Relaxed structures: F-43m TiCoSb(110) on I-42d AgAlSe2(101)

3 cells of TiCoSb(110) on 2 of AgAlSe2(101), with [001] along [010]; the film is strained by +2.3% and +0.2% in the plane and −0.7% along its normal. The learned potential PET-MAD placed the film on the substrate, for up to three pairs of terminations. DFT then relaxed up to 6 Å on each side of the interface, with the rest of the substrate held and the rest of the film rigid, and the same atoms of each slab alone.

The interface (16 Ag, 16 Al, 33 Co, 33 Sb, 32 Se and 33 Ti atoms), relaxed in r2SCAN+rVV10:
163
Lattice="5.9761 0 0 0 12.4091 0 0 0 56" pbc="T T F"
Se 1.581 0.528 7.019
Se 4.569 6.733 7.019
Se 1.657 4.367 7.843
Se 4.645 10.572 7.843
Al 2.615 2.254 8.127
Al 5.603 8.458 8.127
Al 3.016 6.144 8.679
Al 0.028 12.348 8.679
Se 4.627 1.885 9.266
Se 1.639 8.09 9.266
Ag 0.173 3.979 9.971
Ag 3.161 10.183 9.971
Se 4.255 5.691 10.698
Se 1.267 11.896 10.698
Ag 3 1.404 11.285
Ag 0.012 7.609 11.285
Se 1.494 3.408 12.188
Se 4.482 9.613 12.188
Al 2.988 5.214 12.652
Al 0 11.418 12.652
Se 4.7 0.92 13.307
Se 1.712 7.125 13.307
Al 0 2.831 13.962
Al 2.988 9.036 13.962
Se 4.482 4.637 14.425
Se 1.494 10.842 14.425
Ag 2.988 0.448 15.271
Ag 0 6.653 15.271
Se 1.276 2.359 15.926
Se 4.264 8.564 15.926
Ag 2.988 4.27 16.58
Ag 0 10.475 16.58
Se 4.482 0.082 17.426
Se 1.494 6.286 17.426
Al 0 1.887 17.89
Al 2.988 8.092 17.89
Se 4.7 3.798 18.544
Se 1.712 10.003 18.544
Al 0 5.709 19.199
Al 2.988 11.914 19.199
Se 1.494 1.311 19.663
Se 4.482 7.515 19.663
Ag 2.988 3.326 20.508
Ag 0 9.531 20.508
Se 1.276 5.237 21.163
Se 4.264 11.442 21.163
Ag 5.958 0.961 21.834
Ag 2.967 7.186 21.8
Se 1.531 9.179 22.684
Se 4.365 2.903 22.766
Al 5.79 4.827 22.997
Al 3.099 10.92 23.169
Se 1.704 0.406 23.786
Se 4.665 6.757 23.817
Al 2.66 2.492 24.449
Al 0.257 8.444 24.587
Se 1.298 4.383 24.724
Se 4.748 10.396 24.834
Ag 0.747 11.943 26.074
Ag 5.531 2.968 26.205
Ag 3.92 5.816 26.175
Se 1.828 7.589 26.326
Se 2.808 2.55 26.906
Ag 3.244 11.033 26.891
Sb 5.376 4.947 28.323
Sb 5.411 0.676 28.364
Ti 2.346 4.891 28.377
Ti 2.255 8.987 28.416
Sb 5.308 9.039 28.404
Ti 2.349 0.695 28.534
Co 0.882 2.805 28.512
Co 0.879 6.98 28.461
Co 0.98 11.016 28.497
Co 3.862 0.728 30.429
Ti 5.399 2.808 30.369
Co 3.848 4.876 30.37
Ti 5.37 6.954 30.429
Sb 2.412 2.822 30.486
Sb 2.386 6.937 30.454
Co 3.86 8.988 30.488
Sb 2.421 11.039 30.513
Ti 5.385 11.058 30.459
Ti 2.383 0.735 32.498
Sb 5.381 0.745 32.484
Co 0.893 2.81 32.499
Ti 2.369 4.878 32.498
Sb 5.357 4.863 32.466
Co 0.888 6.924 32.505
Ti 2.384 8.985 32.512
Sb 5.384 8.998 32.504
Co 0.886 11.077 32.514
Co 3.88 0.731 34.542
Sb 2.392 2.799 34.54
Ti 5.374 2.8 34.541
Co 3.88 4.868 34.542
Sb 2.392 6.935 34.54
Ti 5.374 6.936 34.541
Co 3.88 9.004 34.542
Sb 2.392 11.071 34.54
Ti 5.374 11.073 34.541
Ti 2.386 0.732 36.593
Sb 5.38 0.731 36.591
Co 0.891 2.8 36.593
Ti 2.386 4.868 36.593
Sb 5.38 4.867 36.591
Co 0.891 6.936 36.593
Ti 2.386 9.005 36.593
Sb 5.38 9.003 36.591
Co 0.891 11.072 36.593
Co 3.88 0.731 38.644
Sb 2.392 2.799 38.642
Ti 5.374 2.8 38.644
Co 3.88 4.868 38.644
Sb 2.392 6.935 38.642
Ti 5.374 6.936 38.644
Co 3.88 9.004 38.644
Sb 2.392 11.071 38.642
Ti 5.374 11.073 38.644
Ti 2.386 0.732 40.694
Sb 5.38 0.731 40.693
Co 0.891 2.8 40.695
Ti 2.386 4.868 40.694
Sb 5.38 4.867 40.693
Co 0.891 6.936 40.695
Ti 2.386 9.005 40.694
Sb 5.38 9.003 40.693
Co 0.891 11.072 40.695
Co 3.88 0.731 42.746
Sb 2.392 2.799 42.744
Ti 5.374 2.8 42.746
Co 3.88 4.868 42.746
Sb 2.392 6.935 42.744
Ti 5.374 6.936 42.746
Co 3.88 9.004 42.746
Sb 2.392 11.071 42.744
Ti 5.374 11.073 42.746
Ti 2.38 0.732 44.765
Sb 5.369 0.731 44.806
Co 0.881 2.799 44.752
Ti 2.38 4.869 44.765
Sb 5.369 4.868 44.806
Co 0.881 6.935 44.752
Ti 2.38 9.005 44.765
Sb 5.369 9.004 44.806
Co 0.881 11.072 44.752
Co 3.821 0.732 46.834
Sb 2.386 2.801 46.779
Co 3.821 4.869 46.834
Sb 2.386 6.937 46.779
Co 3.821 9.005 46.834
Sb 2.386 11.073 46.779
Ti 5.377 2.801 46.897
Ti 5.377 6.937 46.897
Ti 5.377 11.073 46.897
Ti 2.3 0.735 48.727
Co 0.813 2.8 48.681
Ti 2.3 4.872 48.727
Co 0.813 6.937 48.681
Ti 2.3 9.008 48.727
Co 0.813 11.073 48.681
Sb 5.274 0.731 49.032
Sb 5.274 4.867 49.032
Sb 5.274 9.004 49.032

The strained slab of F-43m TiCoSb(110) alone (33 Co, 33 Sb and 33 Ti atoms), relaxed in r2SCAN+rVV10:
99
Lattice="5.9761 0 0 0 12.4091 0 0 0 34.56" pbc="T T F"
Sb 5.244 0.736 6.862
Sb 5.244 4.872 6.861
Sb 5.244 9.009 6.861
Ti 2.279 0.736 7.198
Co 0.841 2.804 7.239
Ti 2.279 4.872 7.198
Co 0.841 6.941 7.239
Ti 2.279 9.009 7.198
Co 0.841 11.077 7.239
Ti 5.414 2.804 9.018
Ti 5.414 6.941 9.017
Ti 5.414 11.077 9.018
Co 3.819 0.736 9.063
Sb 2.422 2.804 9.144
Co 3.819 4.872 9.063
Sb 2.422 6.94 9.144
Co 3.819 9.009 9.062
Sb 2.422 11.077 9.144
Ti 2.373 0.736 11.149
Sb 5.371 0.736 11.111
Ti 2.373 4.872 11.149
Sb 5.371 4.872 11.111
Ti 2.373 9.008 11.149
Sb 5.371 9.009 11.111
Co 0.894 2.804 11.153
Co 0.894 6.941 11.153
Co 0.894 11.077 11.153
Co 3.885 0.736 13.18
Sb 2.397 2.803 13.178
Ti 5.38 2.804 13.18
Co 3.885 4.872 13.18
Sb 2.397 6.94 13.178
Ti 5.38 6.941 13.18
Co 3.885 9.009 13.18
Sb 2.397 11.076 13.178
Ti 5.38 11.077 13.18
Ti 2.392 0.736 15.231
Sb 5.386 0.735 15.229
Co 0.897 2.804 15.231
Ti 2.392 4.873 15.231
Sb 5.386 4.872 15.229
Co 0.897 6.94 15.231
Ti 2.392 9.009 15.231
Sb 5.386 9.008 15.229
Co 0.897 11.077 15.231
Co 3.885 0.736 17.282
Sb 2.397 2.803 17.28
Ti 5.38 2.804 17.282
Co 3.885 4.872 17.282
Sb 2.397 6.94 17.28
Ti 5.38 6.941 17.282
Co 3.885 9.009 17.282
Sb 2.397 11.076 17.28
Ti 5.38 11.077 17.282
Ti 2.392 0.736 19.333
Sb 5.386 0.735 19.331
Co 0.897 2.804 19.333
Ti 2.392 4.873 19.333
Sb 5.386 4.872 19.331
Co 0.897 6.94 19.333
Ti 2.392 9.009 19.333
Sb 5.386 9.008 19.331
Co 0.897 11.077 19.333
Co 3.885 0.736 21.384
Sb 2.397 2.803 21.382
Ti 5.38 2.804 21.384
Co 3.885 4.872 21.384
Sb 2.397 6.94 21.382
Ti 5.38 6.941 21.384
Co 3.885 9.009 21.384
Sb 2.397 11.076 21.382
Ti 5.38 11.077 21.384
Ti 2.385 0.737 23.403
Sb 5.375 0.736 23.444
Co 0.887 2.803 23.39
Ti 2.385 4.873 23.403
Sb 5.375 4.872 23.444
Co 0.887 6.94 23.39
Ti 2.385 9.009 23.403
Sb 5.375 9.009 23.444
Co 0.887 11.076 23.39
Sb 2.392 2.805 25.418
Sb 2.392 6.941 25.418
Sb 2.392 11.078 25.418
Co 3.827 0.737 25.472
Ti 5.382 2.805 25.535
Co 3.827 4.873 25.472
Ti 5.382 6.942 25.535
Co 3.827 9.01 25.472
Ti 5.382 11.078 25.535
Co 0.818 2.805 27.319
Co 0.818 6.941 27.319
Co 0.818 11.078 27.319
Ti 2.305 0.74 27.366
Ti 2.305 4.876 27.366
Ti 2.305 9.013 27.366
Sb 5.279 0.736 27.671
Sb 5.279 4.872 27.671
Sb 5.279 9.008 27.671

The interface (16 Ag, 16 Al, 33 Co, 33 Sb, 32 Se and 33 Ti atoms), relaxed in r2SCAN+rVV10:
163
Lattice="5.9761 0 0 0 12.4091 0 0 0 56" pbc="T T F"
Se 3.868 2.917 6.942
Se 0.88 9.122 6.942
Ag 5.735 1.438 7.538
Ag 2.747 7.642 7.538
Ag 5.642 4.197 8.316
Ag 2.654 10.402 8.316
Se 1.631 0.427 8.803
Se 4.619 6.631 8.803
Al 3.069 2.38 9.086
Al 0.081 8.584 9.086
Se 1.736 4.245 9.865
Se 4.724 10.45 9.865
Al 2.989 6.187 10.51
Al 0.001 12.392 10.51
Se 4.474 1.778 10.965
Se 1.486 7.982 10.965
Ag 0 3.775 11.811
Ag 2.988 9.979 11.811
Se 4.264 5.686 12.465
Se 1.276 11.89 12.465
Ag 2.988 1.392 13.12
Ag 0 7.597 13.12
Se 1.494 3.408 13.966
Se 4.482 9.613 13.966
Al 2.988 5.214 14.429
Al 0 11.418 14.429
Se 4.7 0.92 15.084
Se 1.712 7.125 15.084
Al 0 2.831 15.739
Al 2.988 9.036 15.739
Se 4.482 4.637 16.202
Se 1.494 10.842 16.202
Ag 2.988 0.448 17.048
Ag 0 6.653 17.048
Se 1.276 2.359 17.703
Se 4.264 8.564 17.703
Ag 2.988 4.27 18.357
Ag 0 10.475 18.357
Se 4.482 0.082 19.203
Se 1.494 6.286 19.203
Al 0 1.887 19.667
Al 2.988 8.092 19.667
Se 4.7 3.798 20.321
Se 1.712 10.003 20.321
Al 0 5.709 20.976
Al 2.988 11.914 20.976
Se 1.494 1.311 21.44
Se 4.482 7.515 21.44
Ag 5.787 9.647 22.097
Ag 2.949 3.368 22.326
Se 1.314 5.362 22.938
Se 4.319 11.599 22.926
Ag 0.334 0.913 23.806
Ag 3.205 7.121 23.799
Se 1.433 9.142 24.142
Se 4.66 2.886 24.326
Al 2.882 10.977 24.71
Al 0.04 4.743 24.86
Se 2.032 0.482 25.777
Se 4.717 6.496 25.888
Al 0.051 8.534 25.98
Se 1.925 4.319 26.319
Al 3.571 2.333 26.413
Se 4.101 9.944 26.463
Ti 3.026 0.253 28.488
Co 4.435 2.332 28.55
Ti 3.116 4.362 28.531
Co 4.64 6.452 28.522
Sb 0.071 0.286 28.567
Sb 5.959 4.291 28.634
Sb 0.287 8.54 28.6
Ti 3.314 8.55 28.57
Co 4.609 10.575 28.682
Co 1.632 4.37 30.519
Co 1.623 0.252 30.646
Ti 0.129 2.26 30.63
Sb 3.083 2.285 30.61
Ti 0.161 6.44 30.551
Sb 3.143 6.433 30.551
Co 1.729 8.494 30.599
Ti 0.112 10.628 30.604
Sb 3.098 10.613 30.617
Co 4.623 2.315 32.636
Sb 0.148 4.374 32.626
Ti 3.139 4.375 32.625
Co 4.636 6.431 32.611
Sb 0.159 8.508 32.619
Ti 3.154 8.505 32.625
Co 4.629 10.575 32.648
Sb 0.121 0.234 32.67
Ti 3.121 0.236 32.652
Co 1.643 0.235 34.681
Ti 0.148 2.304 34.681
Sb 3.13 2.303 34.679
Co 1.643 4.372 34.681
Ti 0.148 6.44 34.681
Sb 3.13 6.439 34.679
Co 1.643 8.508 34.681
Ti 0.148 10.576 34.681
Sb 3.13 10.575 34.679
Sb 0.142 0.234 36.73
Ti 3.136 0.236 36.732
Co 4.631 2.303 36.732
Sb 0.142 4.371 36.73
Ti 3.136 4.372 36.732
Co 4.631 6.44 36.732
Sb 0.142 8.507 36.73
Ti 3.136 8.508 36.732
Co 4.631 10.576 36.732
Co 1.643 0.235 38.783
Ti 0.148 2.304 38.783
Sb 3.13 2.303 38.781
Co 1.643 4.372 38.783
Ti 0.148 6.44 38.783
Sb 3.13 6.439 38.781
Co 1.643 8.508 38.783
Ti 0.148 10.576 38.783
Sb 3.13 10.575 38.781
Sb 0.142 0.234 40.832
Ti 3.136 0.236 40.834
Co 4.631 2.303 40.834
Sb 0.142 4.371 40.832
Ti 3.136 4.372 40.834
Co 4.631 6.44 40.834
Sb 0.142 8.507 40.832
Ti 3.136 8.508 40.834
Co 4.631 10.576 40.834
Co 1.643 0.235 42.885
Ti 0.148 2.304 42.885
Sb 3.13 2.303 42.883
Co 1.643 4.372 42.885
Ti 0.148 6.44 42.885
Sb 3.13 6.439 42.883
Co 1.643 8.508 42.885
Ti 0.148 10.576 42.885
Sb 3.13 10.575 42.883
Sb 0.153 0.235 44.945
Ti 3.143 0.236 44.904
Co 4.641 2.303 44.891
Sb 0.153 4.372 44.945
Ti 3.143 4.372 44.904
Co 4.641 6.439 44.891
Sb 0.153 8.508 44.945
Ti 3.143 8.509 44.904
Co 4.641 10.575 44.891
Sb 3.136 2.304 46.919
Sb 3.136 6.441 46.919
Sb 3.136 10.577 46.919
Co 1.701 0.236 46.973
Ti 0.145 2.305 47.036
Co 1.701 4.373 46.973
Ti 0.145 6.441 47.036
Co 1.701 8.509 46.973
Ti 0.145 10.577 47.036
Co 4.71 2.304 48.82
Co 4.71 6.441 48.82
Co 4.71 10.577 48.82
Ti 3.223 0.239 48.867
Ti 3.223 4.375 48.867
Ti 3.223 8.512 48.867
Sb 0.248 0.235 49.172
Sb 0.248 4.371 49.172
Sb 0.248 8.508 49.172
